Relaxed crystal structures

LaMnHfO5 (P4/nmm), relaxed in r2SCAN+U:
{"group": "P4/nmm", "origin": 2, "cell": {"a": 5.466, "c": 8.171}, "sites": [["La", "2a", 0.75, 0.25, 0], ["Mn", "2c", 0.25, 0.25, 0.2481], ["Hf", "2c", 0.25, 0.25, 0.7116], ["O", "2c", 0.25, 0.25, 0.4853], ["O", "8j", 0.002, 0.002, 0.19]]}

LaMnHfO5 (Pbam), relaxed in r2SCAN+U:
{"group": "Pbam", "cell": {"a": 7.675, "b": 9.004, "c": 6.133}, "sites": [["La", "4g", 0.1349, 0.1712, 0], ["Hf", "4f", 0, 0.5, 0.2585], ["Mn", "4h", 0.4142, 0.3562, 0.5], ["O", "4e", 0, 0, 0.2905], ["O", "4g", 0.1681, 0.4479, 0], ["O", "4h", 0.1607, 0.4302, 0.5], ["O", "8i", 0.3988, 0.2159, 0.2513]]}

LaMnHfO5 (Pnma), relaxed in r2SCAN+U:
{"group": "Pnma", "cell": {"a": 10.409, "b": 3.683, "c": 11.11}, "sites": [["Hf", "4c", 0.1165, 0.25, 0.2476], ["La", "4c", 0.1394, 0.25, 0.589], ["Mn", "4c", 0.1632, 0.25, 0.9032], ["O", "4c", 0.51, 0.25, 0.1003], ["O", "4c", 0.2034, 0.25, 0.0764], ["O", "4c", 0.2899, 0.25, 0.76], ["O", "4c", 0.518, 0.25, 0.7034], ["O", "4c", 0.2868, 0.25, 0.3945]]}

LaMnHfO5 (Cc), relaxed in r2SCAN+U:
{"group": "Cc", "cell": {"a": 12.483, "b": 5.613, "c": 5.641, "beta": 96.86}, "sites": [["Hf", "4a", 0.1, 0.7465, 0.201], ["La", "4a", 0.278, 0.7439, 0.7544], ["Mn", "4a", 0.928, 0.2383, 0.2947], ["O", "4a", 0.0839, 0.0804, 0.3622], ["O", "4a", 0.152, 0.5289, 0.4799], ["O", "4a", 0.2702, 1.1673, 0.7447], ["O", "4a", 0.9532, 0.4145, 0.6021], ["O", "4a", 0.8953, 0.0376, 0.0362]]}

LaMnHfO5 (C2), relaxed in r2SCAN+U:
{"group": "C2", "cell": {"a": 65.192, "b": 5.414, "c": 5.476, "beta": 93.98}, "sites": [["La", "2a", 0, 0, 0], ["La", "2b", 0, 0.4918, 0.5], ["La", "4c", 0.0614, 0.5019, 0.5858], ["La", "4c", 0.0615, 0.9894, 0.0857], ["La", "4c", 0.1232, 0.0154, 0.0829], ["La", "4c", 0.1232, 0.4758, 0.5844], ["Mn", "4c", 0.0305, 0.4952, 0.0345], ["Mn", "4c", 0.0305, 0.9965, 0.5346], ["Mn", "4c", 0.0925, 0.4995, 0.088], ["Mn", "4c", 0.0926, 0.9918, 0.5871], ["Mn", "4c", 0.1556, 0.997, 0.6361], ["Hf", "4c", 0.1575, 0.5053, 0.1358], ["Hf", "4c", 0.1957, 0.0055, 0.0058], ["Hf", "4c", 0.1958, 0.4293, 0.5145], ["Hf", "4c", 0.2292, 0.5086, 0.0607], ["Hf", "4c", 0.2292, 0.9253, 0.558], ["O", "2a", 0, 0.556, 0], ["O", "2b", 0, 0.9359, 0.5], ["O", "4c", 0.0261, 0.2185, 0.2477], ["O", "4c", 0.026, 0.2732, 0.7477], ["O", "4c", 0.0344, 0.7156, 0.3227], ["O", "4c", 0.0344, 0.7762, 0.8227], ["O", "4c", 0.0602, 0.0592, 0.5529], ["O", "4c", 0.0602, 0.4332, 0.0519], ["O", "4c", 0.0868, 0.7204, 0.3578], ["O", "4c", 0.0872, 0.7713, 0.8577], ["O", "4c", 0.0959, 0.2178, 0.3136], ["O", "4c", 0.096, 0.2734, 0.8141], ["O", "4c", 0.1253, 0.5899, 0.1453], ["O", "4c", 0.1261, 0.9005, 0.6364], ["O", "4c", 0.1453, 0.2833, 0.8644], ["O", "4c", 0.1461, 0.2031, 0.3631], ["O", "4c", 0.1657, 0.8283, 0.967], ["O", "4c", 0.1681, 0.6211, 0.4771], ["O", "4c", 0.1821, 0.1259, 0.6554], ["O", "4c", 0.1833, 0.3103, 0.1504], ["O", "4c", 0.2081, 0.7037, 0.7619], ["O", "4c", 0.2079, 0.7308, 0.2585], ["O", "4c", 0.2175, 0.207, 0.3188], ["O", "4c", 0.2169, 0.2245, 0.817], ["O", "4c", 0.2443, 0.6314, 0.4074], ["O", "4c", 0.2444, 0.8025, 0.9089]]}

LaMnHfO5 (P21), relaxed in r2SCAN+U:
{"group": "P2_1", "cell": {"a": 7.776, "b": 9.113, "c": 5.994, "beta": 90.28}, "sites": [["La", "2a", 0.8945, 0.171, 0.0036], ["La", "2a", 0.62, 0.8249, -0.0022], ["Hf", "2a", 0.7599, 0.4974, 0.2678], ["Mn", "2a", 0.7521, 0.4924, 0.7636], ["Mn", "2a", 0.1488, 0.3525, 0.499], ["Hf", "2a", 0.3612, 0.6399, 0.4994], ["O", "2a", 0.7614, 0.9959, 0.2788], ["O", "2a", 0.7658, 0.9967, 0.7153], ["O", "2a", 0.9138, 0.4441, 1.0046], ["O", "2a", 0.5955, 0.55, 0.9966], ["O", "2a", 0.8951, 0.4178, 0.5307], ["O", "2a", 0.5916, 0.5614, 0.5183], ["O", "2a", 0.1405, 0.2165, 0.2555], ["O", "2a", 0.1478, 0.2082, 0.7428], ["O", "2a", 0.3677, 0.7754, 0.2366], ["O", "2a", 0.3531, 0.787, 0.7524]]}

LaMnHfO5 (P21), relaxed in r2SCAN+U:
{"group": "P2_1", "cell": {"a": 7.843, "b": 8.867, "c": 6.102, "beta": 89.39}, "sites": [["La", "2a", 0.8995, 0.171, 0.0052], ["La", "2a", 0.6156, 0.8305, 0.9973], ["Hf", "2a", 0.7583, 0.4994, 0.2628], ["Mn", "2a", 0.7519, 0.496, 0.7545], ["Mn", "2a", 0.15, 0.3512, 0.4998], ["Hf", "2a", 0.3522, 0.651, 0.4929], ["O", "2a", 0.7639, 0.9994, 0.2898], ["O", "2a", 0.765, 0.9976, 0.7173], ["O", "2a", 0.9245, 0.4421, 0.0223], ["O", "2a", 0.5975, 0.5569, 0.9943], ["O", "2a", 0.8901, 0.4117, 0.5195], ["O", "2a", 0.5809, 0.5793, 0.489], ["O", "2a", 0.1496, 0.2022, 0.2599], ["O", "2a", 0.1427, 0.2136, 0.745], ["O", "2a", 0.355, 0.7957, 0.2323], ["O", "2a", 0.3603, 0.7892, 0.7577]]}

LaMnHfO5 (Pbam), relaxed in r2SCAN+U:
{"group": "Pbam", "cell": {"a": 7.82, "b": 9.272, "c": 5.908}, "sites": [["La", "4g", 0.1357, 0.1754, 0], ["Mn", "4f", 0, 0.5, 0.2437], ["Hf", "4h", 0.3724, 0.3583, 0.5], ["O", "4e", 0, 0, 0.2774], ["O", "4g", 0.1506, 0.4469, 0], ["O", "4h", 0.1399, 0.4309, 0.5], ["O", "8i", 0.3851, 0.2184, 0.2452]]}

LaMnHfO5 (C2), relaxed in r2SCAN+U:
{"group": "C2", "cell": {"a": 12.274, "b": 5.681, "c": 5.698, "beta": 97.25}, "sites": [["La", "2a", 0, 0.744, 0], ["La", "2b", 0, 0.2635, 0.5], ["Hf", "4c", 0.8295, 0.7543, 0.4487], ["Mn", "4c", 0.8417, 0.271, 0.9618], ["O", "2a", 0, 0.167, 0], ["O", "2b", 0, 0.8394, 0.5], ["O", "4c", 0.8186, 0.0778, 0.6249], ["O", "4c", 0.806, 0.9009, 0.1078], ["O", "4c", 0.8788, 0.5325, 0.7139], ["O", "4c", 0.8811, 0.4728, 0.2258]]}

LaMnHfO5 (P21/c), relaxed in r2SCAN+U:
{"group": "P2_1/n", "cell": {"a": 12.155, "b": 5.66, "c": 5.758, "beta": 97.44}, "sites": [["La", "4e", -0.0062, 0.7411, 0.7438], ["Hf", "4e", 0.8278, 0.7432, 0.1927], ["Mn", "4e", 0.8421, 0.261, 0.7223], ["O", "4e", 0.9973, 0.1656, 0.7746], ["O", "4e", 0.8225, 0.0658, 0.3752], ["O", "4e", 0.8042, 0.8926, 0.8538], ["O", "4e", 0.8779, 0.5236, 0.4591], ["O", "4e", 0.8801, 0.4648, 0.9823]]}

LaMnHfO5 (Cc), relaxed in r2SCAN+U:
{"group": "Cc", "cell": {"a": 65.4, "b": 5.376, "c": 5.502, "beta": 93.39}, "sites": [["La", "4a", 0, 0.7553, 0], ["La", "4a", 0.0616, 0.259, 0.5922], ["La", "4a", 0.9387, 0.2572, 0.4213], ["La", "4a", 0.1238, 0.7725, 0.0677], ["La", "4a", 0.8771, 0.764, 0.9326], ["Mn", "4a", 0.0307, 0.249, 0.0358], ["Mn", "4a", 0.9697, 0.2498, 0.9699], ["Mn", "4a", 0.093, 0.2527, 0.0839], ["Mn", "4a", 0.908, 0.2519, 0.9252], ["Mn", "4a", 0.8466, 0.2469, 0.8823], ["Hf", "4a", 0.1604, 0.259, 0.1202], ["Hf", "4a", 0.2014, 0.7861, 0.0024], ["Hf", "4a", 0.8108, 0.7757, 0.9997], ["Hf", "4a", 0.2353, 0.288, 0.052], ["Hf", "4a", 0.7766, 0.2823, 0.93], ["O", "4a", 0, 0.3102, 0.0003], ["O", "4a", 0.0263, 0.9703, 0.2382], ["O", "4a", 0.974, 0.9716, 0.7545], ["O", "4a", 0.0352, 0.4677, 0.3338], ["O", "4a", 0.9658, 0.4681, 0.6834], ["O", "4a", 0.0612, 0.8195, 0.548], ["O", "4a", 0.94, 0.8107, 0.4564], ["O", "4a", 0.0885, 0.4646, 0.366], ["O", "4a", 0.9133, 0.4734, 0.6525], ["O", "4a", 0.0985, 0.9664, 0.3042], ["O", "4a", 0.9047, 0.9709, 0.7013], ["O", "4a", 0.1291, 0.3543, 0.1387], ["O", "4a", 0.8759, 0.3312, 0.8823], ["O", "4a", 0.1488, 0.0353, 0.8443], ["O", "4a", 0.855, 0.0422, 0.1521], ["O", "4a", 0.1711, 0.5805, 0.9583], ["O", "4a", 0.8384, 0.5893, 0.0616], ["O", "4a", 0.1864, 0.9343, 0.6651], ["O", "4a", 0.8203, 0.8946, 0.3611], ["O", "4a", 0.2122, 0.4994, 0.7393], ["O", "4a", 0.7968, 0.4698, 0.237], ["O", "4a", 0.2217, 0.9857, 0.3119], ["O", "4a", 0.7865, 1.0233, 0.6476], ["O", "4a", 0.249, 0.4175, 0.3937], ["O", "4a", 0.7602, 0.4319, 0.5944]]}

LaMnHfO5 (Pc), relaxed in r2SCAN+U:
{"group": "Pc", "cell": {"a": 6.098, "b": 8.875, "c": 7.829, "beta": 89.06}, "sites": [["La", "2a", 0, 0.92, 0.14], ["La", "2a", 0.0037, 0.5796, 0.8537], ["Hf", "2a", 0.2735, 0.2421, 0.0025], ["Mn", "2a", 0.7656, 0.2433, 0.0008], ["Mn", "2a", 0.5149, 0.1029, 0.3998], ["Hf", "2a", 0.509, 0.4032, 0.6034], ["O", "2a", 0.7252, 0.2479, 0.4911], ["O", "2a", 0.2979, 0.2485, 0.4891], ["O", "2a", 0.0319, 0.1867, 0.1692], ["O", "2a", 1.003, 0.2979, 0.8407], ["O", "2a", 0.5317, 0.1844, 0.1487], ["O", "2a", 0.5005, 0.3565, 0.8425], ["O", "2a", 0.7571, 0.9563, 0.3948], ["O", "2a", 0.277, 0.9609, 0.3811], ["O", "2a", 0.7692, 0.5471, 0.5957], ["O", "2a", 0.2414, 0.5379, 0.6014]]}

LaMnHfO5 (Pna21), relaxed in r2SCAN+U:
{"group": "Pna2_1", "cell": {"a": 7.809, "b": 8.895, "c": 12.167}, "sites": [["La", "4a", 0.1359, 0.6663, 0], ["La", "4a", 0.8517, 0.3247, -0.0111], ["Hf", "4a", -0.0023, 0.9961, 0.1291], ["Mn", "4a", 0.008, 0.9961, 0.3758], ["Mn", "4a", 0.4014, 0.8543, 0.251], ["Hf", "4a", 0.6061, 0.1535, 0.2483], ["O", "4a", 0.4964, 0.9977, 0.3565], ["O", "4a", 0.4834, 1.0008, 0.1428], ["O", "4a", 0.1793, 0.9442, 0.5105], ["O", "4a", 0.8494, 0.0537, 0.4949], ["O", "4a", 0.1513, 0.9352, 0.2586], ["O", "4a", 0.8452, 0.1027, 0.2478], ["O", "4a", 0.4009, 0.705, 0.37], ["O", "4a", 0.3843, 0.7136, 0.1305], ["O", "4a", 0.6031, 0.2945, 0.3804], ["O", "4a", 0.6024, 0.2898, 0.1153]]}

LaMnHfO5 (P1), relaxed in r2SCAN+U:
{"group": "P1", "cell": {"a": 7.798, "b": 8.844, "c": 6.129, "alpha": 90.29, "beta": 88.88, "gamma": 91.47}, "sites": [["La", "1a", 0.138, 0.172, 0], ["La", "1a", 0.8409, 0.8233, 0.0072], ["La", "1a", 0.3628, 0.6622, -0.0078], ["La", "1a", 0.6341, 0.3293, 0.0061], ["Hf", "1a", 0.0032, 0.5033, 0.2764], ["Hf", "1a", 0.4804, -0.0023, 0.2657], ["Hf", "1a", 0.085, 0.8296, 0.5093], ["Hf", "1a", 0.8742, 0.1416, 0.513], ["Mn", "1a", 0.0026, 0.4963, 0.7672], ["Mn", "1a", 0.4858, 0.0008, 0.7609], ["Mn", "1a", 0.4061, 0.3543, 0.513], ["Mn", "1a", 0.5921, 0.6497, 0.5037], ["O", "1a", 0.1708, 0.4352, 0.0322], ["O", "1a", 0.8432, 0.5499, 0.0029], ["O", "1a", 0.1472, 0.4311, 0.5302], ["O", "1a", 0.8642, 0.644, 0.4811], ["O", "1a", 0.5096, 0.4946, 0.3026], ["O", "1a", 0.5126, 0.4963, 0.7136], ["O", "1a", 0.3799, 0.2112, 0.2732], ["O", "1a", 0.5871, 0.7857, 0.2558], ["O", "1a", 0.393, 0.2063, 0.7607], ["O", "1a", 0.5888, 0.7977, 0.7528], ["O", "1a", 0.3187, 0.915, 0.5094], ["O", "1a", 0.6374, 0.0726, 0.5261], ["O", "1a", 0.6622, 0.0599, 0.0352], ["O", "1a", 0.3319, 0.9477, 1], ["O", "1a", -0.0158, -0.0074, 0.2935], ["O", "1a", -0.0173, -0.0066, 0.7287], ["O", "1a", 0.1313, 0.7092, 0.2352], ["O", "1a", 0.8818, 0.2922, 0.2658], ["O", "1a", 0.1048, 0.6979, 0.7785], ["O", "1a", 0.8938, 0.2952, 0.7619]]}

LaMnHfO5 (Pc), relaxed in r2SCAN+U:
{"group": "Pc", "cell": {"a": 6.161, "b": 7.732, "c": 8.76, "beta": 90.89}, "sites": [["La", "2a", 0.997, 0.8785, 0.166], ["La", "2a", 0.0046, 0.5949, 0.8277], ["Hf", "2a", 0.2749, 0.7688, 0.5039], ["Mn", "2a", 0.7677, 0.761, 0.5003], ["Hf", "2a", 0.5153, 0.1644, 0.3385], ["Mn", "2a", 0.5046, 0.3577, 0.6502], ["O", "2a", 0.0276, 0.9309, 0.4409], ["O", "2a", 0.0071, 0.6053, 0.5525], ["O", "2a", 0.5381, 0.9243, 0.4354], ["O", "2a", 0.4798, 0.6292, 0.6483], ["O", "2a", 0.299, 0.284, 0.4906], ["O", "2a", 0.7191, 0.2896, 0.4993], ["O", "2a", 0.2586, 0.096, 0.2079], ["O", "2a", 0.7862, 0.1437, 0.2066], ["O", "2a", 0.266, 0.3434, 0.7909], ["O", "2a", 0.7473, 0.3469, 0.8018]]}

LaMnHfO5 (P31m), relaxed in r2SCAN+U:
{"group": "P31m", "cell": {"a": 6.517, "c": 8.493}, "sites": [["La", "1a", 0, 0, 0], ["La", "2b", "1/3", "2/3", 0.0264], ["Mn", "3c", 0.299, 0, 0.6692], ["Hf", "3c", 0.6229, 0, 0.3887], ["O", "1a", 0, 0, 0.7076], ["O", "2b", "1/3", "2/3", 0.3326], ["O", "3c", 0.2667, 0, 0.4378], ["O", "3c", 0.3448, 0, 0.8895], ["O", "3c", 0.5882, 0, 0.6295], ["O", "3c", 0.6807, 0, 0.1465]]}

LaMnSnO5 (P31m), relaxed in r2SCAN+U:
{"group": "P31m", "cell": {"a": 6.549, "c": 8.416}, "sites": [["La", "1a", 0, 0, 0], ["La", "2b", "1/3", "2/3", 0.0277], ["Mn", "3c", 0.2983, 0, 0.6678], ["Sn", "3c", 0.64, 0, 0.3882], ["O", "1a", 0, 0, 0.7103], ["O", "2b", "1/3", "2/3", 0.3381], ["O", "3c", 0.256, 0, 0.4396], ["O", "3c", 0.347, 0, 0.8908], ["O", "3c", 0.5871, 0, 0.6263], ["O", "3c", 0.6833, 0, 0.1481]]}

LaMnSnO5 (Pc), relaxed in r2SCAN+U:
{"group": "Pc", "cell": {"a": 6.066, "b": 8.879, "c": 7.829, "beta": 89.16}, "sites": [["La", "2a", 0, 0.9241, 0.14], ["La", "2a", -0.0002, 0.5804, 0.8534], ["Sn", "2a", 0.2713, 0.2461, -0.0008], ["Mn", "2a", 0.7603, 0.2452, -0.002], ["Mn", "2a", 0.512, 0.0999, 0.3982], ["Sn", "2a", 0.5069, 0.3976, 0.6002], ["O", "2a", 0.7237, 0.2453, 0.4917], ["O", "2a", 0.2948, 0.2471, 0.4893], ["O", "2a", 0.0244, 0.1904, 0.1675], ["O", "2a", 1.0033, 0.2999, 0.8424], ["O", "2a", 0.5287, 0.1857, 0.1485], ["O", "2a", 0.5037, 0.3453, 0.8435], ["O", "2a", 0.7541, 0.9576, 0.3921], ["O", "2a", 0.2691, 0.9613, 0.384], ["O", "2a", 0.7652, 0.5406, 0.597], ["O", "2a", 0.2448, 0.537, 0.5999]]}
